Relaxed structures from a DFT study of an O vacancy in amorphous InGaZnO4 (cooled at 3 K/ps)

They can include metastable forms and reference structures, such as a clean host or a free molecule. Learned potentials proposed many of the starting structures, and made any amorphous part.

A periodic cell (Ga24In24O95Zn24, charge +2), relaxed in HSE06:
167
Lattice="12.899 0 0 0 12.899 0 0 0 12.899" pbc="T T T"
O 5.267 6.66 0.226
O 1.686 2.929 0.281
O 5.213 3.766 0.349
O 10.984 8.581 0.457
O 2.268 7.773 0.579
O 8.066 7.958 0.634
O 8.678 10.909 0.718
Zn 1.942 0.971 0.79
O 0.225 5.231 0.899
Ga 9.718 7.263 0.898
O 6.957 1.605 1.02
In 9.642 3.92 1.021
Ga 5.237 1.035 1.102
Zn 3.441 3.263 1.191
In 4.342 8.444 1.19
Zn 1.429 9.605 1.21
In 8.484 0.135 1.275
O 3.241 10.284 1.307
O 5.242 12.102 1.34
Ga 5.301 5.254 1.409
Zn 10.369 10.138 1.437
In 12.788 3.256 1.46
Ga 11.672 0.138 1.721
O 3.562 1.428 1.713
In 1.811 6.165 1.841
Zn 7.593 9.45 1.894
O 10.244 1.264 2.012
O 0.345 1.185 2.058
O 3.493 4.9 2.16
O 8.271 3.935 2.484
O 11.3 11.453 2.534
Ga 3.817 11.564 2.452
O 9.875 6.543 2.594
O 5.815 9.045 2.581
O 11.237 3.901 2.718
O 5.991 5.764 2.974
O 3.287 7.37 2.955
O 0.956 9.514 3.045
O 9.254 9.466 3.021
O 8.115 12.267 3.179
Zn 11.71 5.768 3.394
O 2.407 12.285 3.427
Zn 7.126 2.727 3.534
O 0.673 6.649 3.499
O 5.581 1.534 3.56
Zn 10.275 2.365 3.638
In 7.986 5.696 3.561
Ga 1.261 0.782 3.711
Ga 1.944 8.244 3.979
In 9.735 11.256 4.039
O 4.85 11.374 4.017
Zn 6.382 12.642 3.967
O 2.141 2.334 4.054
In 4.113 5.778 4.112
Zn 10.025 8.049 4.066
Ga 5.149 9.489 4.222
Ga 4.011 2.041 4.421
O 12.765 12.778 4.538
O 8.624 1.962 4.645
In 0.185 10.633 4.555
O 3.447 9.131 4.814
O 4.241 3.77 5.007
O 7.317 4.236 5.008
O 8.455 7.075 5.022
O 11.145 9.948 5.028
O 11.255 6.846 5.072
O 11.239 2.161 5.373
O 0.066 4.489 5.352
Zn 3.316 11.915 5.363
Zn 1.932 3.763 5.472
O 6.412 9.305 5.515
O 2.454 5.751 5.66
O 1.053 8.47 5.684
O 5.235 6.375 5.765
In 0.346 6.521 5.835
O 10.002 12.524 5.753
Ga 11.664 0.464 5.902
Ga 8.482 0.665 5.948
O 3.664 0.887 5.854
O 6.993 12.563 5.852
Zn 8.627 3.407 6.086
Zn 5.788 4.394 6.056
Zn 6.812 7.493 6.07
O 1.537 11.15 6.106
Ga 11.697 3.656 6.276
Zn 9.775 6.505 6.369
O 10.069 4.561 6.675
In 2.677 9.362 6.777
Zn 11.091 9.358 6.814
In 6.325 10.886 6.821
O 4.199 10.929 6.903
O 1.922 2.927 7.282
In 3.759 5.994 7.267
O 8.11 1.894 7.379
O 12.529 0.458 7.49
Ga 3.081 1.522 7.482
O 7.548 6.896 7.798
O 10.309 7.87 7.802
O 5.394 4.658 7.917
O 3.537 7.881 7.949
O 0.029 6.207 7.964
O 11.911 10.564 7.995
In 0.828 11.75 8.024
O 12.029 3.417 8.097
O 7.779 10.141 8.141
O 4.599 2.056 8.424
Zn 6.195 1.032 8.512
In 0.995 4.408 8.584
Zn 10.52 4.568 8.641
O 5.834 12.076 8.645
O 2.702 0.107 8.682
O 2.277 10.352 8.748
Ga 4.008 11.334 8.761
Zn 11.931 1.613 8.885
O 2.983 4.986 8.933
In 8.557 8.304 8.877
Ga 8.574 2.443 9.112
In 6.763 5.565 9.212
Zn 11.772 7.238 9.158
Ga 4.307 3.674 9.276
O 8.611 4.262 9.28
O 5.103 9.772 9.357
Ga 4.216 8.207 9.615
O 10.1 1.665 9.679
Ga 6.765 10.556 9.654
Ga 11.332 10.652 9.716
O 7.276 1.574 10.079
O 10.776 5.629 10.215
O 0.143 11.46 10.201
O 5.343 6.933 10.292
O 11.412 8.873 10.306
O 3.077 2.776 10.543
O 5.678 4.112 10.53
O 9.874 11.427 10.45
O 0.484 4.273 10.618
O 7.833 9.165 10.612
Zn 8.49 0.02 10.65
O 12.61 1.418 10.661
O 7.967 6.51 10.694
In 3.355 0.757 10.758
O 2.779 8.391 10.769
O 3.745 11.544 10.771
In 1.967 10.332 10.857
Ga 9.121 5.185 11.117
O 7.047 11.616 11.149
O 0.167 7.089 11.517
Ga 0.169 12.777 11.493
Ga 1.95 3.796 11.55
Zn 4.689 5.47 11.577
In 10.784 1.594 11.711
Ga 2 7.094 11.782
Zn 8.739 10.49 11.769
In 12.075 5.251 11.917
O 2.776 5.431 11.931
In 6.745 7.808 11.894
In 6.642 2.621 11.953
Ga 12.184 8.66 11.969
O 5.045 0.937 12.051
O 8.465 3.754 12.119
O 1.883 12.861 12.103
O 9.009 0.832 12.302
In 5.278 11.389 12.263
O 0.598 9.889 12.391
O 5.463 9.353 12.526
O 11.342 3.287 12.79
O 10.104 5.751 12.779
O 11.802 12.844 12.807

A periodic cell (Ga24In24O95Zn24, charge +2), relaxed in r2SCAN:
167
Lattice="12.899 0 0 0 12.899 0 0 0 12.899" pbc="T T T"
O 1.698 2.84 0.247
O 5.227 6.693 0.189
O 5.224 3.841 0.276
O 10.96 8.567 0.48
O 2.204 7.777 0.56
O 8.026 7.916 0.688
O 8.64 10.897 0.747
O 0.224 5.214 0.884
Ga 9.697 7.242 0.928
Zn 3.422 3.363 1.001
In 9.625 3.876 1.024
Zn 2.031 0.819 1.105
O 6.979 1.659 1.077
In 4.312 8.451 1.161
Zn 1.381 9.612 1.225
O 3.212 10.281 1.206
In 8.442 0.121 1.294
Ga 5.271 1.119 1.381
Ga 5.309 5.298 1.389
In 12.804 3.241 1.465
Zn 10.339 10.119 1.454
O 5.194 12.163 1.458
Ga 11.588 0.14 1.721
In 1.783 6.177 1.841
Zn 7.548 9.44 1.913
O 10.156 1.285 2.003
O 3.623 1.714 1.966
O 0.184 1.229 2.104
O 3.493 4.937 2.104
Ga 3.72 11.515 2.429
O 8.233 3.938 2.476
O 9.875 6.535 2.627
O 5.753 9.114 2.592
O 11.218 11.459 2.552
O 11.213 3.901 2.724
O 2.2 12.489 2.814
O 3.273 7.406 2.921
O 5.985 5.837 2.95
O 9.216 9.437 3.03
O 1.038 9.581 3.087
O 8.036 12.227 3.209
O 5.619 1.467 3.517
Zn 7.143 2.69 3.515
Zn 11.676 5.728 3.454
O 0.654 6.691 3.519
Zn 10.276 2.367 3.643
In 7.974 5.695 3.565
Ga 1.106 0.781 3.741
O 1.946 2.363 4.026
Ga 1.931 8.223 4
Zn 6.296 12.557 3.991
Ga 3.876 2.048 4.109
In 4.094 5.796 4.072
Zn 10.006 8.046 4.101
In 9.675 11.229 4.069
O 4.64 11.36 4.061
Ga 5.09 9.458 4.257
O 12.727 12.677 4.601
O 8.627 1.958 4.657
In 0.142 10.53 4.667
O 4.173 3.737 4.848
O 3.446 8.985 4.915
O 7.255 4.203 4.984
O 8.431 7.071 5.041
O 11.215 6.835 5.107
O 11.069 9.897 5.078
O 11.28 2.122 5.341
O 0.013 4.517 5.325
Zn 1.893 3.781 5.428
O 6.41 9.306 5.503
Zn 3.381 11.935 5.533
O 2.42 5.775 5.647
O 3.56 0.931 5.676
O 5.227 6.35 5.737
O 0.97 8.538 5.703
O 9.949 12.5 5.796
Ga 11.619 0.427 5.943
Ga 8.427 0.654 5.945
In 0.306 6.544 5.863
O 6.923 12.552 5.867
Zn 5.688 4.304 5.992
Zn 8.566 3.414 6.091
Zn 6.787 7.477 6.071
O 1.6 11.185 6.107
Ga 11.674 3.634 6.256
Zn 9.722 6.497 6.414
O 10.035 4.533 6.665
In 2.646 9.357 6.837
Zn 11.051 9.345 6.885
In 6.359 10.841 6.879
O 4.229 10.892 6.963
O 1.912 2.941 7.232
In 3.752 6.001 7.25
Ga 3.08 1.532 7.382
O 8.045 1.881 7.385
O 12.509 0.471 7.519
O 7.567 6.886 7.778
O 10.31 7.837 7.845
O 5.383 4.644 7.859
O 0.037 6.228 7.987
O 3.539 7.877 7.979
O 11.941 10.572 8.007
O 12.017 3.416 8.083
In 0.863 11.8 8.062
O 7.796 10.106 8.204
O 4.618 2.075 8.276
Zn 6.198 1.037 8.445
O 2.719 0.121 8.622
In 0.995 4.403 8.561
Zn 10.507 4.565 8.629
O 5.853 12.08 8.678
O 2.281 10.355 8.788
Ga 4.019 11.359 8.811
Zn 11.943 1.631 8.922
O 2.985 4.984 8.927
In 8.569 8.247 8.969
Ga 8.547 2.443 9.117
Ga 4.305 3.648 9.216
In 6.752 5.545 9.181
Zn 11.783 7.233 9.199
O 8.595 4.264 9.266
O 5.1 9.78 9.415
Ga 4.22 8.203 9.643
O 10.089 1.672 9.671
Ga 6.768 10.556 9.716
Ga 11.352 10.687 9.738
O 7.239 1.563 10.073
O 10.76 5.626 10.203
O 0.166 11.501 10.244
O 5.352 6.917 10.293
O 11.379 8.895 10.317
O 3.064 2.757 10.487
O 5.669 4.082 10.479
O 9.876 11.462 10.461
Zn 8.467 0.027 10.628
O 0.456 4.253 10.594
O 12.621 1.419 10.699
O 7.989 6.548 10.653
O 7.848 9.191 10.68
O 2.782 8.38 10.8
O 3.728 11.587 10.801
In 3.314 0.771 10.883
In 1.963 10.326 10.909
Ga 9.104 5.188 11.117
O 7.039 11.649 11.195
Ga 1.912 3.745 11.525
O 0.135 7.083 11.476
Zn 4.679 5.427 11.554
Ga 0.191 12.798 11.587
In 10.751 1.57 11.715
Ga 1.974 7.06 11.772
Zn 8.756 10.534 11.797
In 12.05 5.229 11.913
O 2.756 5.39 11.915
In 6.735 7.821 11.911
In 6.627 2.576 11.969
Ga 12.153 8.654 11.98
O 8.442 3.752 12.104
O 4.992 0.958 12.215
O 8.941 0.843 12.299
In 5.273 11.474 12.346
O 1.883 12.885 12.274
O 0.548 9.899 12.418
O 5.491 9.414 12.558
O 11.336 3.272 12.786
O 10.083 5.745 12.782
O 11.727 12.801 12.81

A periodic cell (Ga24In24O95Zn24, charge +2), relaxed in HSE06:
167
Lattice="12.899 0 0 0 12.899 0 0 0 12.899" pbc="T T T"
O 1.69 2.863 0.249
O 5.237 6.698 0.207
O 5.222 3.854 0.278
O 10.957 8.572 0.474
O 2.228 7.76 0.569
O 8.036 7.94 0.66
O 8.643 10.908 0.735
O 0.231 5.213 0.882
Ga 9.693 7.247 0.917
O 6.97 1.636 1.035
Zn 3.418 3.368 1.016
In 9.619 3.887 1.02
Zn 2.032 0.841 1.099
In 4.325 8.445 1.178
Zn 1.397 9.604 1.232
In 8.452 0.129 1.289
Ga 5.258 1.108 1.3
O 3.224 10.25 1.252
In 12.789 3.249 1.445
Ga 5.299 5.301 1.397
O 5.169 12.159 1.403
Zn 10.334 10.13 1.451
Ga 11.593 0.157 1.718
In 1.782 6.178 1.846
O 3.644 1.706 1.935
Zn 7.559 9.446 1.909
O 10.16 1.287 2.006
O 0.185 1.252 2.109
O 3.488 4.947 2.107
Ga 3.728 11.526 2.422
O 8.261 3.925 2.497
O 11.214 11.479 2.541
O 9.851 6.541 2.615
O 5.764 9.107 2.597
O 11.217 3.909 2.707
O 2.206 12.494 2.795
O 3.274 7.394 2.942
O 5.988 5.804 2.96
O 9.223 9.455 3.038
O 1.011 9.566 3.094
O 8.053 12.235 3.193
Zn 11.678 5.74 3.433
O 5.622 1.477 3.533
Zn 7.146 2.696 3.549
O 0.658 6.683 3.511
Zn 10.275 2.377 3.64
In 7.969 5.678 3.575
Ga 1.121 0.78 3.727
O 1.985 2.338 4.04
Ga 1.933 8.226 4
O 4.656 11.376 4.046
Zn 6.319 12.58 3.991
Ga 3.903 2.041 4.145
In 4.09 5.786 4.078
Zn 9.987 8.038 4.086
In 9.692 11.247 4.055
Ga 5.092 9.475 4.25
O 12.755 12.678 4.6
O 8.637 1.959 4.678
In 0.151 10.529 4.67
O 4.182 3.739 4.857
O 3.439 9.029 4.895
O 7.268 4.205 5.009
O 8.431 7.052 5.043
O 11.229 6.843 5.087
O 11.084 9.929 5.084
O 11.29 2.13 5.341
O 0.023 4.514 5.344
Zn 1.897 3.766 5.441
O 6.392 9.309 5.511
Zn 3.389 11.926 5.535
O 3.574 0.921 5.702
O 2.425 5.765 5.651
O 5.212 6.349 5.735
O 0.994 8.513 5.705
O 9.966 12.51 5.779
Ga 11.636 0.433 5.928
In 0.314 6.535 5.853
O 6.958 12.53 5.862
Ga 8.444 0.652 5.959
Zn 5.689 4.321 5.999
Zn 8.576 3.408 6.112
Zn 6.779 7.476 6.066
O 1.597 11.169 6.111
Ga 11.679 3.636 6.265
Zn 9.755 6.497 6.393
O 10.046 4.537 6.674
In 2.656 9.351 6.827
Zn 11.033 9.379 6.891
In 6.35 10.849 6.871
O 4.229 10.884 6.967
O 1.907 2.931 7.248
In 3.746 6.003 7.249
Ga 3.078 1.529 7.397
O 8.071 1.873 7.396
O 12.508 0.451 7.512
O 7.512 6.9 7.801
O 10.281 7.857 7.84
O 5.371 4.66 7.871
O 0.021 6.22 7.974
O 3.54 7.875 7.972
O 11.941 10.574 8.027
O 12.02 3.411 8.086
In 0.858 11.787 8.055
O 7.77 10.112 8.195
O 4.611 2.083 8.287
Zn 6.175 1.034 8.501
O 2.721 0.112 8.628
In 0.985 4.407 8.562
Zn 10.505 4.544 8.645
O 5.836 12.074 8.677
O 2.273 10.354 8.776
Ga 4.005 11.355 8.81
Zn 11.939 1.619 8.912
O 2.969 4.979 8.907
In 8.531 8.257 8.938
Ga 8.548 2.437 9.127
Ga 4.289 3.656 9.218
In 6.738 5.546 9.194
Zn 11.762 7.235 9.185
O 8.586 4.257 9.273
O 5.077 9.782 9.429
Ga 4.209 8.198 9.642
O 10.095 1.689 9.682
Ga 6.748 10.55 9.706
Ga 11.359 10.681 9.755
O 7.247 1.564 10.09
O 10.753 5.62 10.213
O 5.34 6.922 10.303
O 11.411 8.891 10.323
O 0.173 11.496 10.253
O 3.053 2.753 10.485
O 5.655 4.085 10.478
O 9.873 11.44 10.46
O 0.455 4.262 10.595
Zn 8.466 0.019 10.66
O 12.617 1.409 10.688
O 7.965 6.531 10.665
O 7.828 9.176 10.656
O 2.759 8.369 10.782
O 3.705 11.582 10.809
In 3.308 0.772 10.88
In 1.952 10.308 10.885
Ga 9.096 5.189 11.12
O 7.024 11.634 11.185
Ga 1.91 3.749 11.521
O 0.138 7.074 11.51
Zn 4.679 5.433 11.567
Ga 0.203 12.803 11.581
In 10.77 1.573 11.711
Ga 1.975 7.058 11.782
Zn 8.741 10.511 11.786
In 12.05 5.232 11.913
O 2.755 5.391 11.901
In 6.728 7.82 11.906
In 6.614 2.603 11.963
Ga 12.163 8.646 11.989
O 8.429 3.763 12.117
O 4.99 0.975 12.176
O 1.886 0.018 12.266
O 8.985 0.83 12.308
In 5.261 11.443 12.32
O 0.571 9.879 12.414
O 5.478 9.399 12.554
O 11.322 3.279 12.78
O 10.08 5.744 12.784
O 11.756 12.822 12.813

A periodic cell (Ga24In24O95Zn24), relaxed in r2SCAN:
167
Lattice="12.899 0 0 0 12.899 0 0 0 12.899" pbc="T T T"
O 11.195 3.472 0.035
O 1.669 2.953 0.315
O 5.206 3.809 0.292
O 7.827 4.585 0.297
O 5.472 6.603 0.282
O 11.019 8.724 0.416
O 2.265 7.787 0.547
O 8.096 8.087 0.568
O 8.674 10.957 0.733
Ga 9.753 7.432 0.816
O 0.132 5.356 0.874
Zn 1.994 0.924 0.988
Ga 6.259 5.118 1.142
Ga 5.201 1.06 1.156
Zn 3.509 3.483 1.215
In 4.391 8.361 1.174
Zn 1.48 9.624 1.198
O 3.317 10.268 1.155
In 8.462 0.141 1.298
O 6.93 1.708 1.278
In 9.715 4.47 1.397
Zn 10.393 10.231 1.429
In 12.802 3.348 1.477
O 5.293 12.121 1.507
Ga 11.567 0.261 1.75
O 3.615 1.651 1.773
In 1.777 6.183 1.817
Zn 7.576 9.511 1.892
O 0.195 1.314 2.119
O 10.088 1.259 2.176
O 10.055 6.494 2.37
Ga 3.727 11.542 2.387
O 11.268 11.522 2.535
O 2.863 4.616 2.563
O 5.816 9.076 2.598
O 2.161 12.447 2.706
O 11.325 3.994 2.834
O 6.019 5.33 2.927
O 3.378 7.332 2.877
O 8.528 3.785 2.985
O 9.265 9.429 2.987
O 1.176 9.589 3.075
O 8.027 12.189 3.175
Zn 7.202 2.312 3.255
Zn 11.796 5.841 3.393
O 0.704 6.772 3.524
O 5.543 1.369 3.632
Ga 1.153 0.754 3.682
Zn 10.058 2.503 3.724
Zn 9.812 7.846 3.905
Zn 6.266 12.46 3.942
In 4.101 5.591 3.963
Ga 2.012 8.183 3.986
O 4.573 11.304 4.058
In 9.7 11.251 4.059
O 2.111 2.195 4.2
Ga 5.088 9.427 4.235
In 7.591 5.126 4.311
Ga 3.99 1.971 4.424
In 0.196 10.545 4.606
O 12.769 12.687 4.585
O 8.399 2.058 4.87
O 3.494 8.88 4.946
O 8.383 6.933 4.988
O 11.232 6.93 5.002
O 4.29 3.668 5.071
O 11.135 10.029 5.075
O 11.254 2.127 5.26
Zn 1.88 3.746 5.43
O 0.043 4.509 5.377
O 6.416 9.309 5.479
O 2.433 5.733 5.613
O 5.295 6.225 5.612
Zn 3.388 11.904 5.572
O 0.992 8.534 5.696
In 0.331 6.544 5.834
O 6.946 12.413 5.786
O 9.907 12.554 5.757
Ga 11.595 0.441 5.873
O 3.72 0.845 5.927
Ga 8.338 0.649 6.038
Zn 6.735 7.501 6.043
Zn 5.873 4.222 6.061
O 1.612 11.175 6.101
Ga 11.618 3.627 6.196
Zn 9.818 6.51 6.304
Zn 8.221 3.503 6.466
O 10.009 4.556 6.458
In 2.633 9.312 6.85
Zn 11.062 9.367 6.823
In 6.329 10.822 6.89
O 4.209 10.826 6.991
In 3.76 5.932 7.189
O 1.863 2.895 7.26
O 12.449 0.476 7.482
Ga 3.064 1.534 7.517
O 7.901 1.691 7.545
O 7.364 7.017 7.797
O 10.278 7.852 7.76
O 5.32 4.623 7.87
O 0.038 6.235 7.946
O 3.593 7.823 7.945
O 11.918 10.57 8.008
In 0.816 11.813 8.033
O 11.895 3.414 8.058
O 7.812 10.17 8.197
Zn 6.218 1.054 8.535
O 4.557 2.029 8.505
O 8.377 4.191 8.492
In 0.93 4.371 8.547
Zn 10.35 4.616 8.483
O 2.648 0.099 8.692
O 5.806 12.08 8.693
O 2.22 10.346 8.768
Ga 3.997 11.322 8.831
Zn 11.745 1.591 8.87
O 2.939 4.958 8.909
In 8.543 8.277 8.892
In 6.728 5.537 9.143
Zn 11.762 7.234 9.139
Ga 8.497 2.536 9.312
Ga 4.299 3.679 9.32
O 5.108 9.757 9.409
O 9.917 1.395 9.627
Ga 4.225 8.174 9.633
Ga 6.763 10.582 9.708
Ga 11.323 10.712 9.733
O 10.762 5.645 10.054
O 7.149 1.621 10.206
O 0.086 11.599 10.249
O 5.331 6.905 10.347
O 11.406 8.899 10.266
O 5.731 4.147 10.51
O 8.021 6.515 10.547
O 9.863 11.426 10.522
Zn 8.502 0.062 10.642
O 3.105 2.793 10.616
O 0.504 4.292 10.61
O 7.838 9.168 10.632
O 12.432 1.599 10.669
In 3.331 0.767 10.85
O 2.762 8.42 10.751
O 3.69 11.547 10.794
In 1.908 10.391 10.883
O 8.964 3.5 11.051
Ga 9.199 5.308 11.173
O 7.063 11.633 11.203
O 0.172 7.118 11.438
Ga 0.034 0.079 11.535
Ga 1.942 3.797 11.596
In 10.563 1.896 11.701
Zn 4.731 5.372 11.707
Ga 2.007 7.099 11.749
In 6.747 7.788 11.849
Zn 8.717 10.48 11.799
In 12.074 5.266 11.861
Ga 12.202 8.691 11.919
O 2.788 5.441 11.978
In 7.017 2.751 12.088
O 1.761 0.087 12.16
O 4.98 0.718 12.188
O 8.755 1.055 12.342
In 5.249 11.404 12.35
O 0.581 9.922 12.415
O 5.497 9.352 12.539
O 10.168 5.966 12.63
O 11.603 0.154 12.811

A periodic cell (Ga24In24O95Zn24), relaxed in HSE06:
167
Lattice="12.899 0 0 0 12.899 0 0 0 12.899" pbc="T T T"
O 11.195 3.477 0.027
O 1.671 2.966 0.31
O 5.238 3.811 0.281
O 7.844 4.579 0.33
O 5.494 6.606 0.289
O 11.017 8.73 0.407
O 8.111 8.106 0.543
O 2.294 7.762 0.554
O 8.681 10.971 0.727
Ga 9.759 7.432 0.794
O 0.155 5.346 0.87
Zn 1.999 0.943 0.987
Ga 5.202 1.038 1.093
Zn 3.528 3.482 1.205
Ga 6.268 5.119 1.15
In 4.406 8.353 1.196
Zn 1.497 9.61 1.207
O 3.326 10.234 1.215
In 8.47 0.141 1.299
O 6.924 1.686 1.259
In 9.723 4.477 1.406
Zn 10.388 10.234 1.431
In 12.798 3.348 1.456
O 5.281 12.111 1.472
Ga 11.567 0.27 1.748
O 3.643 1.65 1.733
In 1.781 6.181 1.829
Zn 7.587 9.51 1.893
O 0.192 1.326 2.118
O 10.086 1.256 2.177
O 10.056 6.5 2.349
Ga 3.74 11.551 2.389
O 2.906 4.642 2.537
O 11.258 11.537 2.531
O 5.828 9.066 2.61
O 2.18 12.464 2.702
O 11.332 4 2.812
O 6.027 5.324 2.934
O 3.376 7.337 2.898
O 8.535 3.786 2.992
O 9.27 9.442 2.999
O 1.136 9.579 3.083
O 8.037 12.198 3.173
Zn 7.197 2.312 3.253
Zn 11.802 5.843 3.39
O 0.712 6.767 3.521
Ga 1.161 0.763 3.671
O 5.545 1.378 3.662
Zn 10.055 2.499 3.727
Zn 9.791 7.827 3.885
In 4.104 5.593 3.965
Ga 2.006 8.192 3.989
Zn 6.28 12.478 3.957
O 4.588 11.316 4.054
In 9.71 11.266 4.052
O 2.124 2.197 4.188
Ga 5.087 9.438 4.234
In 7.587 5.109 4.317
Ga 3.995 1.973 4.447
In 0.198 10.554 4.611
O 12.789 12.697 4.586
O 8.396 2.056 4.882
O 3.478 8.926 4.932
O 8.378 6.914 4.98
O 11.238 6.936 4.993
O 4.279 3.674 5.074
O 11.146 10.072 5.09
O 11.254 2.134 5.269
Zn 1.879 3.739 5.44
O 0.039 4.512 5.379
O 6.391 9.306 5.497
O 2.429 5.728 5.622
O 5.27 6.238 5.609
Zn 3.388 11.893 5.574
O 1.008 8.513 5.703
O 9.912 12.569 5.744
In 0.336 6.537 5.833
O 6.966 12.398 5.796
Ga 11.603 0.447 5.864
O 3.686 0.84 5.929
Ga 8.341 0.65 6.049
Zn 6.729 7.491 6.036
Zn 5.85 4.24 6.07
O 1.603 11.163 6.105
Ga 11.621 3.632 6.203
Zn 9.828 6.516 6.29
Zn 8.241 3.494 6.479
O 10.021 4.566 6.473
In 2.636 9.309 6.845
Zn 11.047 9.398 6.833
In 6.314 10.827 6.89
O 4.204 10.825 7
In 3.748 5.939 7.19
O 1.845 2.886 7.269
O 12.441 0.457 7.481
Ga 3.055 1.536 7.524
O 7.899 1.683 7.559
O 7.349 7.014 7.803
O 10.255 7.873 7.761
O 5.313 4.655 7.875
O 0.027 6.224 7.937
O 3.588 7.824 7.943
O 11.917 10.575 8.028
In 0.808 11.804 8.027
O 11.898 3.408 8.058
O 7.786 10.169 8.191
O 4.561 2.056 8.464
O 8.379 4.184 8.505
In 0.924 4.372 8.549
Zn 10.355 4.601 8.493
Zn 6.204 1.057 8.568
O 2.65 0.099 8.699
O 5.79 12.078 8.698
O 2.206 10.346 8.753
Ga 3.984 11.321 8.836
Zn 11.739 1.584 8.867
O 2.927 4.946 8.888
In 8.512 8.286 8.87
In 6.726 5.538 9.149
Zn 11.748 7.235 9.126
Ga 8.485 2.532 9.322
Ga 4.293 3.684 9.311
O 5.09 9.761 9.419
O 9.911 1.409 9.641
Ga 4.219 8.172 9.631
Ga 6.748 10.58 9.702
Ga 11.33 10.706 9.752
O 10.769 5.644 10.056
O 7.147 1.633 10.234
O 11.443 8.897 10.273
O 0.089 11.591 10.261
O 5.336 6.922 10.352
O 5.72 4.16 10.493
O 9.863 11.413 10.524
O 3.1 2.773 10.601
O 0.506 4.29 10.61
O 8.011 6.504 10.555
O 7.825 9.158 10.613
Zn 8.506 0.061 10.665
O 12.416 1.586 10.668
O 2.744 8.401 10.732
O 3.652 11.527 10.796
In 3.298 0.75 10.851
In 1.893 10.358 10.855
O 8.958 3.512 11.061
Ga 9.213 5.318 11.163
O 7.055 11.62 11.196
Ga 0.03 0.077 11.537
O 0.181 7.106 11.469
Ga 1.951 3.791 11.583
In 10.57 1.899 11.701
Zn 4.745 5.377 11.71
Ga 2.015 7.087 11.758
In 6.742 7.795 11.846
Zn 8.705 10.469 11.792
In 12.086 5.263 11.866
O 2.8 5.432 11.948
Ga 12.216 8.681 11.928
In 7.064 2.776 12.106
O 1.748 0.112 12.162
O 4.95 0.668 12.151
In 5.235 11.385 12.326
O 8.775 1.065 12.353
O 0.608 9.898 12.412
O 5.486 9.345 12.546
O 10.178 5.962 12.624
O 11.609 0.163 12.815
